Relaxed structures: Os3Ni on amorphous HfSiO4

The learned potential PET-MAD made the oxide and the electrode by melting and quenching. DFT then relaxed the atoms toward forces of 0.1 eV/Å.

A periodic stack of oxide and electrode (Hf19Ni23O76Os68Si19), relaxed in r2SCAN:
205
Lattice="10.5 0 0 0 10.5 0 0 0 27.8996" pbc="T T T"
O 4.817 2.266 0.034
O 3.136 0.228 0.054
O 9.456 7.294 0.088
Hf 7.699 5.564 0.261
O 0.692 9.545 0.393
O 9.223 2.398 0.529
O 3.567 8.047 0.589
O 6.261 4.304 0.7
Si 4.989 3.426 1.132
O 3.522 4.256 1.257
O 8.577 10.116 1.386
Hf 0.174 6.346 1.675
O 6.799 6.873 1.689
Hf 7.038 8.831 1.838
O 2.265 6.228 1.946
O 5.243 9.521 2.008
Si 0.975 9.583 1.995
O 8.957 5.369 2.075
Si 3.865 8.644 2.114
Hf 9.083 1.433 2.19
O 0.865 4.192 2.376
Si 2.416 4.678 2.463
O 0.079 8.303 2.498
O 2.508 9.459 2.469
O 5.205 2.912 2.632
O 0.39 0.465 2.662
O 7.321 1.468 3.078
O 4.192 7.46 3.149
O 7.956 8.172 3.594
Si 6.427 2.681 3.693
O 7.391 4.024 3.732
Hf 7.146 6.102 3.696
O 0.347 6.259 3.749
O 9.802 2.375 3.892
O 3.006 4.459 3.937
Hf 9.829 4.455 3.985
Hf 9.819 7.806 4.522
Hf 0.685 1.099 4.759
O 8.723 5.981 4.896
O 0.564 9.55 4.872
O 2.53 1.59 5.02
O 5.805 6.276 5.028
O 5.711 2.391 5.106
Hf 4.118 7.27 5.145
O 3.854 9.25 5.106
O 0.739 4.151 5.359
Si 2.236 4.763 5.401
O 2.442 6.34 5.617
Hf 4.035 2.168 6.129
O 3.143 3.956 6.475
O 9.992 8.156 6.489
O 10.472 0.648 6.583
Si 0.405 9.504 6.666
Si 3.62 9.492 6.683
O 4.297 0.403 7.089
O 2.027 9.444 7.057
O 4.282 8.078 7.213
Ni 8.824 5.032 8.299
Ni 2.804 3.586 8.384
Ni 10.255 0.16 8.642
Ni 7.2 2.738 8.569
Ni 3.994 1.451 8.758
Ni 6.606 6.376 9.026
Ni 1.68 7.398 9.188
Os 4.255 7.566 9.227
Ni 2.338 9.919 9.249
Os 1.45 1.771 9.39
Os 9.458 2.557 9.507
Os 5.227 4.107 9.495
Os 0.333 5.305 9.523
Os 2.982 5.511 9.949
Os 8.076 0.444 10.068
Os 7.622 4.494 10.239
Os 0.101 8.902 10.179
Os 8.948 6.856 10.29
Os 5.881 1.743 10.404
Os 6.442 8.307 10.421
Os 4.715 10.097 10.424
Os 3.358 2.875 10.683
Os 0.882 3.505 11.085
Ni 5.151 6.127 11.068
Os 2.819 8.48 11.362
Os 2.305 0.471 11.528
Os 10.216 0.884 11.455
Os 1.03 6.635 11.607
Os 8.082 2.482 11.718
Os 8.613 8.995 11.719
Ni 9.432 4.935 11.884
Os 5.693 3.769 12.066
Ni 6.681 0.025 12.155
Os 7.275 6.659 12.284
Os 3.133 4.931 12.402
Os 5.102 8.375 12.615
Os 4.474 1.387 12.697
Os 0.653 9.048 12.704
Os 2.296 2.697 13.211
Os 10.115 2.785 13.27
Os 9.634 7.027 13.397
Ni 8.92 0.501 13.586
Ni 7.922 4.32 13.617
Os 0.785 5.032 13.629
Os 5.072 5.913 13.647
Os 2.702 7.185 13.632
Os 3.072 9.753 13.736
Os 6.819 2.081 13.98
Os 7.552 8.8 14.048
Ni 0.892 0.674 14.097
Os 5.547 10.404 14.424
Os 4.634 3.399 14.454
Os 7.384 6.381 14.89
Ni 9.816 9.094 14.96
Ni 2.757 5.069 15.099
Os 5.377 7.929 15.145
Os 3.224 1.378 15.291
Os 8.946 2.489 15.474
Os 0.815 6.924 15.464
Os 1.084 2.936 15.559
Os 9.4 5.144 15.617
Ni 6.886 3.808 15.805
Os 7.685 0.281 15.857
Os 1.617 9.401 15.89
Os 5.103 5.54 16.2
Ni 3.243 7.255 16.226
Os 5.55 1.738 16.412
Ni 7.751 8.268 16.477
Os 4.106 9.721 16.454
Os 10.31 0.67 16.592
Os 3.391 3.549 17.013
Os 1.392 5.104 17.264
Os 9.974 8.665 17.442
Os 7.419 5.668 17.484
Os 9.75 3.656 17.679
Os 5.727 7.625 17.839
Ni 9.776 6.219 17.925
Os 1.564 7.556 17.931
Os 6.322 10.098 17.919
Os 3.705 1.246 18.116
Os 1.291 2.296 18.121
Os 5.75 3.924 18.064
Os 8.217 1.505 18.191
Os 1.748 10.265 18.274
Os 3.774 5.772 18.422
Ni 7.954 8.302 18.737
Os 3.631 8.622 18.735
Os 9.884 0.129 19.105
Ni 5.947 1.754 19.068
Os 7.842 3.691 19.279
Ni 3.398 3.398 19.414
Hf 6.46 6.412 20.336
O 4.417 6.02 20.492
O 8.202 7.546 20.53
O 9.672 9.742 20.996
O 7.352 4.631 21.065
O 3.253 3.567 21.664
Si 8.887 8.475 21.651
O 1.155 1.976 21.768
Hf 9.966 1.066 21.868
O 3.71 0.959 21.997
O 8.694 2.534 22.089
Hf 3.377 5.503 22.056
Si 2.666 2.147 22.212
O 1.532 6.067 22.203
O 6.191 7.146 22.234
Si 8.278 4.073 22.306
O 9.589 4.996 22.325
O 9.94 7.619 22.518
O 7.769 9.175 22.593
Si 0.059 6.168 22.855
Si 6.492 8.372 23.231
O 5.213 9.355 23.366
O 10.239 0.1 23.622
Hf 4.597 0.627 23.744
O 6.167 1.746 23.661
O 7.377 4.168 23.65
O 4.332 5.799 23.76
O 2.68 2.076 23.913
Si 6.6 3.042 24.527
O 0.14 6.005 24.456
O 6.988 8.074 24.768
O 2.577 4.413 24.889
O 5.196 3.657 25.073
Si 4.145 4.895 25.078
Si 0.134 10.085 25.081
O 0.394 2.918 25.23
Si 1.989 2.933 25.152
O 1.729 10.01 25.335
O 7.584 2.596 25.729
O 10.041 8.597 25.677
O 4.283 0.607 25.777
O 9.783 0.487 26.238
O 4.844 8.442 26.215
Hf 0.062 6.58 26.278
Si 6.392 8.014 26.275
Hf 9.348 2.814 26.497
O 1.979 7.437 26.487
O 2.578 2.447 26.577
O 4.205 5.509 26.555
Hf 3.076 9.228 26.654
O 9.13 4.828 26.829
O 6.739 6.528 26.791
Si 3.735 1.433 27.084
O 7.235 8.942 27.419
Hf 9.322 9.396 27.487
O 1.016 5.548 27.775
Hf 2.931 6.229 27.829

A periodic stack of oxide and electrode (Hf19Ni23O76Os68Si19), relaxed in r2SCAN:
205
Lattice="10.5 0 0 0 10.5 0 0 0 26.8448" pbc="T T T"
O 5.031 3.594 0.219
O 7.077 5.161 0.183
Si 6.276 6.578 0.236
Si 2.704 9.76 0.234
Si 6.665 3.6 0.301
Si 3.449 3.971 0.331
O 3.084 8.191 0.346
O 3.021 5.542 0.502
O 7.254 7.734 0.743
O 10.396 5.878 0.787
Si 10.148 10.168 0.768
O 6.519 0.032 0.89
O 1.303 10.165 1.033
O 3.768 0.149 1.083
Si 3.52 6.899 1.278
O 5.11 6.629 1.371
O 9.904 1.049 1.583
O 7.325 3.022 1.647
O 9.448 9.007 1.601
O 2.923 3.295 1.741
Si 5.188 0.186 1.856
O 0.25 3.166 2.246
Hf 7.574 9.014 2.173
Hf 0.003 5.148 2.616
Hf 1.196 1.262 2.711
O 2.921 7.107 2.747
O 5.143 1.498 2.783
Hf 8.794 2.429 2.786
O 5.402 9.364 2.811
O 7.922 0.412 3.198
Si 2.898 3.78 3.294
O 9.018 4.258 3.703
O 1.766 4.888 3.692
O 1.526 10.09 3.691
O 10.052 6.673 3.835
O 4.226 4.446 3.889
O 2.62 2.3 3.971
O 7.458 8.198 4.013
O 10.334 1.554 4.195
O 5.163 6.771 4.494
Hf 4.546 1.647 4.641
O 7.774 2.376 4.713
Hf 3.126 6.407 4.664
Si 7.599 0.748 4.753
Hf 5.244 8.831 4.839
O 6.129 0.279 5.148
O 3.732 10.462 5.189
O 7.491 5.827 5.346
Si 10.379 6.742 5.399
Si 7.721 7.435 5.42
O 1.322 7.443 5.503
Hf 2.017 9.448 5.451
O 3.566 8.148 5.636
O 8.728 0.141 5.739
Si 10.043 1.106 5.738
O 5.378 3.011 5.731
Hf 5.537 5.012 5.669
Hf 8.712 4.037 5.838
O 10.328 5.276 6.125
O 9.193 7.664 6.102
O 0.782 0.268 6.298
O 6.615 8.261 6.321
O 3.743 5.462 6.352
O 9.748 2.448 6.566
Ni 5.761 2.886 7.567
Ni 4.44 5.144 8.13
Ni 1.134 0.2 8.156
Os 7.356 4.655 8.307
Ni 8.787 7.265 8.286
Os 6.642 9.026 8.256
Os 10.123 4.99 8.409
Ni 9.222 2.637 8.597
Ni 1.269 2.678 8.588
Os 5.603 0.717 8.891
Os 3.785 2.784 8.896
Ni 2.223 8.63 9.05
Os 6.208 6.574 9.449
Os 3.027 0.503 9.51
Os 10.09 9.173 9.47
Os 8.067 0.38 9.629
Os 2.196 4.735 9.6
Os 0.643 6.899 9.575
Os 4.575 8.974 9.562
Os 6.963 2.669 9.663
Os 0.098 1.087 10.132
Os 3.59 6.78 10.095
Os 8.654 5.893 10.264
Os 7.806 8.407 10.339
Os 4.873 4.474 10.45
Os 10.394 3.684 10.556
Os 2.179 2.53 10.948
Ni 4.701 1.926 11.054
Os 1.255 9.399 11.261
Os 6.461 10.406 11.554
Ni 8.869 2.006 11.665
Os 5.524 7.954 11.683
Os 0.603 6.065 11.9
Os 9.214 9.934 11.948
Os 3.784 10.159 11.853
Ni 6.698 2.834 12.027
Os 6.559 5.522 11.989
Os 3.054 5.149 12.063
Os 8.838 4.486 12.44
Ni 8.653 7.136 12.432
Ni 0.588 1.287 12.538
Os 2.717 7.695 12.474
Os 3.024 1.969 13.249
Os 1.126 3.8 13.269
Os 4.878 3.855 13.324
Ni 5.268 1.103 13.374
Os 0.271 8.155 13.436
Os 7.671 0.873 13.627
Os 4.737 6.543 13.723
Ni 7.463 8.863 13.658
Ni 5.11 9.193 13.775
Os 1.997 10.052 13.769
Os 9.493 2.536 14.168
Ni 7.208 3.632 14.164
Ni 2.078 5.963 14.171
Os 9.99 5.849 14.262
Os 7.414 6.195 14.492
Os 9.961 10.393 14.545
Os 1.27 1.709 15.021
Os 3.237 8.276 15.119
Os 3.867 0.398 15.34
Os 3.156 3.57 15.324
Ni 5.572 2.381 15.374
Os 9.038 8.005 15.488
Os 5.481 4.874 15.652
Os 6.282 10.318 15.701
Os 5.776 7.758 15.856
Os 8.799 4.225 16.034
Os 0.952 7.318 15.972
Os 8.037 1.701 16.142
Os 0.921 4.699 16.073
Ni 3.237 5.889 16.225
Ni 1.491 9.983 16.316
Ni 10.306 2.393 16.998
Os 9.453 10.378 17.047
Os 7.373 6.139 17.12
Os 2.49 1.716 17.251
Os 6.622 3.424 17.401
Os 4.948 1.326 17.511
Os 3.299 8.095 17.597
Os 7.635 8.747 17.553
Os 4.012 3.99 17.721
Os 5.015 6.266 17.918
Os 9.728 7.271 17.891
Os 5.365 9.395 17.947
Os 9.817 4.878 18.141
Ni 1.669 6.129 18.151
Os 1.569 3.645 18.382
Os 1.067 8.75 18.386
Ni 3.096 10.352 18.625
Os 0.644 0.662 18.671
O 9.16 4.319 20.06
O 10.019 1.242 20.337
O 9.025 7.007 20.559
Hf 0.272 3.119 20.739
O 2.016 1.978 20.787
O 6.808 5.359 20.917
Si 8.389 5.5 20.877
O 7.692 0.454 21.419
O 3.861 3.793 21.571
Si 9.191 0.952 21.74
O 6.172 2.568 21.872
Si 2.761 2.738 21.991
Si 9.76 7.049 22.046
O 0.85 7.152 22.144
Hf 5.614 4.457 22.219
O 9.224 2.527 22.319
Si 6.515 1.092 22.351
O 9.187 5.496 22.366
O 5.258 0.113 22.531
O 1.4 3.666 22.471
O 9.954 0.015 22.764
O 9.016 8.108 22.999
O 1.999 9.529 23.24
O 3.061 1.849 23.329
O 4.453 5.8 23.361
O 6.539 7.4 23.382
Hf 2.025 7.467 23.711
O 7.322 1.34 23.824
O 6.906 4.369 23.765
Hf 3.765 10.449 23.832
O 4.008 8.223 24.042
Hf 8.33 3.214 24.133
Si 5.146 7.036 24.122
Si 7.883 7.905 24.147
Hf 0.471 10.288 24.426
Hf 1.281 3.508 24.526
O 1.49 5.681 24.63
O 0.408 1.765 24.653
O 7.49 9.267 24.901
O 9.888 4.248 25.027
O 0.648 8.064 25.024
O 8.511 6.835 25.179
O 5.053 0.353 25.317
O 2.425 10.293 25.596
Hf 6.893 0.449 25.653
Hf 10.294 6.222 25.717
O 5.501 6.803 25.683
O 7.343 2.628 25.982
O 2.624 3.351 25.965
O 9.714 10.275 26.09

A periodic stack of oxide and electrode (Hf19Ni23O76Os68Si19), relaxed in r2SCAN:
205
Lattice="10.5 0 0 0 10.5 0 0 0 26.6262" pbc="T T T"
Hf 5.543 3.223 0.088
O 3.777 0.05 0.232
Si 3.799 5.577 0.241
O 8.837 8.364 0.187
O 9.074 0.787 0.318
O 5.912 9.009 0.435
O 5.139 6.43 0.607
O 1.69 8.64 0.675
Si 5.286 10.467 0.844
O 3.785 4.037 1.002
Hf 2.011 0.262 1.132
O 2.578 6.032 1.43
O 8.953 6.096 1.376
Si 5.564 7.728 1.431
O 0.339 3.985 1.831
Si 9.168 0.864 1.946
O 6.296 3.744 1.886
O 0.229 0.446 2.341
O 2.378 1.836 2.325
Hf 2.186 3.859 2.304
O 4.295 8.214 2.298
O 5.337 0.271 2.398
O 6.83 7.503 2.365
O 8.291 10.097 2.438
O 8.787 2.308 2.524
Hf 8.623 8.181 2.488
Hf 9.019 4.298 2.62
Hf 2.336 7.623 2.689
O 2.52 9.717 2.927
O 0.337 7.88 3.184
Si 5.883 4.148 3.423
O 5.025 5.559 3.46
Hf 4.626 9.759 3.971
Hf 1.476 0.637 4.136
O 7.328 4.462 4.129
O 9.947 5.115 4.124
O 5.029 3.017 4.216
O 2.389 4.21 4.195
O 3.026 6.937 4.389
O 8.743 8.236 4.472
Si 4.617 6.557 4.721
O 5.261 8.043 4.793
Si 10.322 8.214 4.751
O 3.324 0.577 4.936
O 0.858 2.285 4.97
O 0.527 9.642 5.144
O 5.854 0.267 5.162
Si 1.766 3.522 5.524
Si 10.154 5.507 5.686
O 0.23 7.045 5.776
Hf 4.822 1.865 5.856
O 5.148 5.699 6.03
O 6.612 2.743 6.321
O 0.845 4.592 6.316
Hf 6.921 4.714 6.409
O 2.968 2.921 6.473
O 8.767 5.36 6.458
Ni 6.553 10.187 6.838
Ni 0.731 10.291 6.985
Os 7.403 1.848 8.01
Os 9.989 1.923 8.243
Ni 2.448 6.688 8.176
Ni 5.111 8.079 8.28
Ni 9.263 9.949 8.328
Ni 4.797 5.647 8.359
Os 2.461 2.394 8.466
Os 5.083 0.244 8.69
Os 0.768 8.399 8.671
Os 7.124 9.278 8.991
Os 6.902 4.415 9.123
Os 3.16 9.084 9.142
Os 1.133 0.33 9.247
Os 5.011 2.785 9.335
Os 0.459 3.725 9.737
Os 6.843 6.897 9.651
Ni 8.505 2.921 9.85
Os 2.934 4.476 9.77
Os 9.235 7.612 9.812
Os 0.868 6.193 10.275
Os 3.402 6.962 10.335
Os 3.287 0.883 10.353
Os 6.898 0.909 10.45
Os 9.554 0.74 10.513
Os 8.736 5.207 10.751
Os 5.198 5.265 10.864
Os 5.701 9.038 11.265
Os 0.578 9.091 11.37
Os 8.31 9.223 11.486
Ni 3.127 9.114 11.601
Os 1.878 3.011 11.745
Os 4.441 3.036 11.844
Ni 7.061 3.125 11.864
Os 9.758 3.061 11.903
Os 7.015 6.865 12.286
Os 9.761 6.951 12.364
Os 1.875 6.922 12.55
Os 5.67 0.95 12.725
Os 4.443 7.023 12.677
Os 0.5 0.853 12.755
Os 3.13 0.948 12.839
Os 8.308 0.958 12.769
Os 8.428 4.745 13.346
Os 3.083 4.774 13.347
Ni 0.55 4.795 13.375
Os 5.751 4.751 13.379
Os 6.979 9.176 13.645
Os 1.796 9.207 13.739
Os 9.683 9.226 13.688
Ni 4.441 9.363 13.73
Os 1.783 2.537 14.315
Ni 4.413 2.522 14.375
Os 9.665 2.466 14.438
Os 6.991 2.618 14.368
Os 8.416 7.062 14.736
Ni 3.11 7.022 14.824
Os 5.73 7.058 14.907
Os 0.525 7.213 14.97
Ni 5.804 0.43 15.184
Ni 8.342 0.401 15.236
Os 0.504 0.375 15.368
Os 3.106 0.353 15.355
Os 9.708 4.865 15.642
Os 1.815 4.796 15.677
Os 4.447 4.763 15.706
Os 7.044 4.933 15.681
Os 4.505 8.887 16.203
Os 7.039 8.943 16.185
Os 3.093 2.66 16.594
Os 5.745 2.653 16.678
Os 8.314 2.678 16.691
Os 0.494 2.772 16.696
Os 1.895 6.897 17.133
Os 9.595 6.963 17.116
Os 0.528 9 17.156
Ni 4.407 6.78 17.275
Os 4.48 0.595 17.441
Ni 7.075 0.565 17.417
Ni 7.036 6.861 17.395
Os 9.607 0.614 17.524
Ni 1.763 0.67 17.566
Os 5.798 4.838 17.931
Ni 8.616 9.007 17.908
Os 3.128 4.799 18.003
Os 8.456 4.843 17.987
Ni 0.488 4.937 17.977
Ni 2.902 8.975 18.024
Ni 7.062 2.858 18.842
Os 9.704 2.836 18.892
Si 3.327 1.885 19.128
O 3.727 3.431 19.746
O 1.823 1.67 19.794
O 3.193 8.792 20.142
O 4.199 1.083 20.515
O 6.784 2.804 20.795
O 1.729 6.454 20.83
Si 3.03 7.393 20.92
O 9.684 2.202 21.01
O 4.415 6.562 21.041
Hf 4.865 2.847 21.369
Hf 1.148 2.125 21.592
Hf 3.69 10.039 21.699
O 1.133 4.081 21.844
O 7.903 0.029 22.035
O 1.639 0.096 22.102
Hf 8.002 1.99 22.146
Si 1.105 5.634 22.101
O 6.719 5.868 22.225
O 5.531 9.362 22.162
Si 5.162 6.044 22.391
O 2.865 8.1 22.446
O 10.183 6.199 22.541
O 3.119 2.453 22.61
O 4.624 4.51 22.597
Si 7.045 9.377 22.767
O 5.822 1.742 22.925
O 7.916 8.052 22.994
Hf 8.369 6.135 23.274
O 8.378 3.829 23.396
O 2.206 5.823 23.39
O 0.609 1.83 23.72
O 4.608 6.879 23.706
O 3.544 10.353 23.847
Si 3.005 7.203 23.887
Hf 1.406 10.4 24.046
Hf 3.363 3.789 24.123
O 8.225 1.503 24.356
O 6.77 9.838 24.386
Hf 5.196 0.728 24.477
O 1.924 8.325 24.647
O 10.121 9.725 24.554
Si 8.387 3.055 24.848
O 4.304 2.354 25.191
Si 0.698 2.503 25.227
O 1.775 3.674 25.278
O 8.408 6.197 25.255
O 4.529 4.772 25.54
Hf 8.521 10.092 25.531
O 9.797 3.165 25.651
O 2.939 6.629 25.73
O 7.196 3.583 25.772
O 1.294 1.123 25.97
O 0.288 6.696 26.127
Si 1.612 7.57 26.116
O 6.056 1.089 26.528
Si 9.198 6.771 26.525

A periodic stack of oxide and electrode (Hf19Ni23O76Os68Si19), relaxed in r2SCAN:
205
Lattice="10.5 0 0 0 10.5 0 0 0 27.1434" pbc="T T T"
Si 8.982 8.969 0.233
O 1.965 3.32 0.387
O 5.717 7.97 0.428
O 8.577 0.053 0.469
Hf 7.57 4.288 0.588
O 1.391 0.533 0.72
O 4.38 1.874 1.018
Hf 0.176 4.507 1.041
O 2.801 7.926 1.167
O 7.259 2.306 1.532
Si 7.701 0.72 1.636
O 8.729 8.121 1.567
Hf 4.837 9.111 1.735
Hf 2.235 1.903 1.792
O 5.796 4.507 1.885
O 8.851 5.205 1.87
O 6.262 0.035 1.976
O 0.734 6.319 2.217
O 0.476 2.976 2.453
Si 1.991 7.341 2.477
O 3.322 10.307 2.605
Hf 5.413 2.597 2.725
O 8.682 0.585 2.977
Hf 9.212 6.855 3.027
O 1.197 8.731 2.996
O 3.437 3.085 3.073
O 5.433 8.043 3.285
Hf 5.46 5.851 3.465
O 3.111 6.773 3.534
Si 2.124 9.941 3.649
O 1.525 0.994 3.747
O 7.297 6.479 3.694
Hf 10.239 2.23 4.221
O 8.723 8.593 4.2
O 6.071 3.972 4.342
O 4.985 1.537 4.384
Si 8.605 10.194 4.359
O 8.416 2.852 4.574
O 9.734 5.901 4.749
Hf 3.065 2.461 5.021
O 2.57 9.352 5.041
Hf 6.738 8.075 5.083
O 7.157 10.231 5.079
O 9.774 0.439 5.199
O 1.008 3.115 5.44
O 5.268 6.531 5.356
Si 7.188 3.463 5.459
Hf 3.578 7.707 5.525
O 5.11 9.065 5.827
O 3.353 4.111 5.887
Hf 5.477 0.551 6.21
Si 9.008 5.787 6.177
O 7.858 4.654 6.306
O 2.102 6.561 6.283
O 3.528 1.144 6.44
O 6.527 2.375 6.479
O 8.071 7.154 6.455
Hf 1.662 4.644 6.827
Ni 9.409 0.699 7.085
O 10.201 5.592 7.27
Os 2.523 7.327 8.108
Ni 10.469 7.407 8.274
Os 7.856 7.746 8.37
Os 3.641 1.149 8.477
Os 5.981 2.151 8.691
Os 0.526 1.032 8.814
Os 4.044 9.219 8.766
Os 6.506 9.721 8.76
Ni 9.299 9.559 8.866
Os 8.464 1.431 9.149
Os 2.03 3.076 9.101
Os 1.275 9.218 9.222
Os 5.552 4.634 9.312
Ni 0.575 5.271 9.34
Ni 5.628 7.192 9.426
Os 3.305 5.488 9.493
Ni 7.885 5.926 9.896
Os 10.164 3.055 10.355
Os 4.148 2.568 10.538
Os 7.59 3.412 10.536
Os 10.032 7.76 10.649
Os 3.004 7.961 10.691
Ni 3.372 0.036 10.805
Os 6.4 0.884 10.832
Ni 7.861 9.056 10.757
Os 9.82 0.376 11.011
Os 5.354 9.054 11.132
Os 1.861 4.366 11.314
Os 1.595 1.687 11.404
Os 9.832 5.359 11.521
Os 6.083 5.376 11.578
Os 1.262 9.461 11.883
Ni 3.701 5.999 12.001
Os 7.931 7.024 12.213
Os 8.286 1.713 12.487
Os 1.318 6.869 12.477
Os 5.921 2.876 12.552
Ni 9.314 9.086 12.755
Ni 4.845 0.495 12.896
Ni 6.982 9.762 12.921
Os 3.411 2.695 12.977
Os 0.01 3.234 12.997
Ni 5.592 7.351 13.032
Os 3.546 8.822 13.034
Os 8.073 4.294 13.075
Ni 10.487 0.795 13.425
Ni 4.9 4.859 13.719
Os 2.432 0.491 13.845
Os 2.264 4.772 13.81
Ni 9.747 6.807 13.881
Os 0.719 8.963 14.356
Os 6.665 1.11 14.526
Os 3.555 6.793 14.476
Os 7.596 8.025 14.595
Os 8.733 2.549 14.911
Ni 6.368 3.553 15.038
Os 5.436 9.419 15.015
Os 8.944 10.309 15.136
Ni 4.356 1.742 15.181
Os 0.017 4.518 15.152
Os 8.037 5.575 15.172
Os 1.793 2.689 15.289
Os 1.209 6.681 15.454
Os 5.72 6.615 15.582
Os 2.959 9.013 15.679
Os 3.861 4.204 15.958
Os 1.16 0.322 16.191
Os 9.582 7.988 16.215
Os 7.817 1.39 16.96
Os 10.209 2.66 17.008
Os 7.34 9.314 17.009
Os 5.237 0.403 17.101
Os 7.901 4.016 17.11
Ni 1.553 4.458 17.071
Os 3.298 6.523 17.15
Ni 9.842 5.657 17.257
Os 3.05 2.1 17.418
Os 5.646 2.85 17.375
Os 5.02 8.385 17.379
Ni 7.571 6.854 17.477
Os 1.36 8.159 17.622
Os 5.652 5.348 17.688
Os 9.669 10.2 17.723
Os 2.98 10.093 17.978
Os 3.578 4.368 18.526
Os 1.039 1.315 18.69
Os 9.607 7.781 18.733
Ni 1.375 6.103 18.781
Ni 9.177 1.916 19.145
Os 0.744 9.561 19.558
O 0.542 4.853 20.099
O 8.758 6.686 20.377
O 7.371 9.605 20.392
O 3.11 3.653 20.509
O 8.593 4.03 20.513
Si 9.566 5.299 20.706
O 5.381 0.806 21.133
O 7.883 1.688 21.121
Si 1.843 4.527 21.07
Si 6.928 0.349 21.281
O 6.069 3.644 21.263
Si 7.61 3.255 21.535
Hf 4.538 2.529 21.602
O 2.366 5.929 21.645
Hf 7.95 8.146 21.614
O 1.232 3.624 22.28
O 9.903 5.461 22.255
O 6.297 7.348 22.345
O 2.219 8.443 22.4
O 7.294 10.198 22.788
O 2.592 1.519 22.87
Si 2.366 6.922 22.907
O 7.998 3.606 23.076
O 9.258 7.84 23.086
O 3.687 3.717 23.234
Si 2.191 3.012 23.41
Hf 2.655 10.062 23.407
O 5.623 2.067 23.452
Si 9.937 6.439 23.532
O 3.869 6.747 23.573
Si 5.495 6.812 23.642
O 4.521 9.833 23.8
O 6.116 5.261 23.902
O 1.051 6.575 23.87
Hf 6.064 0.331 24.262
Si 7.636 4.59 24.324
O 8.865 5.635 24.538
O 1.637 3.301 24.881
Hf 4.954 3.542 24.869
O 5.931 7.617 24.965
O 1.911 9.746 25.092
O 6.98 3.664 25.533
O 4.066 1.888 25.586
O 3.68 4.625 25.901
O 6.145 0.661 26.236
Si 2.134 4.223 26.168
O 7.97 8.448 26.207
Si 6.692 7.464 26.413
O 1.098 5.375 26.585
O 7.122 5.953 26.739
Si 4.643 0.984 26.805
O 0.001 8.768 26.92
Hf 1.854 9.373 27.029
O 9.318 3.658 27.095
O 3.928 10.065 27.089
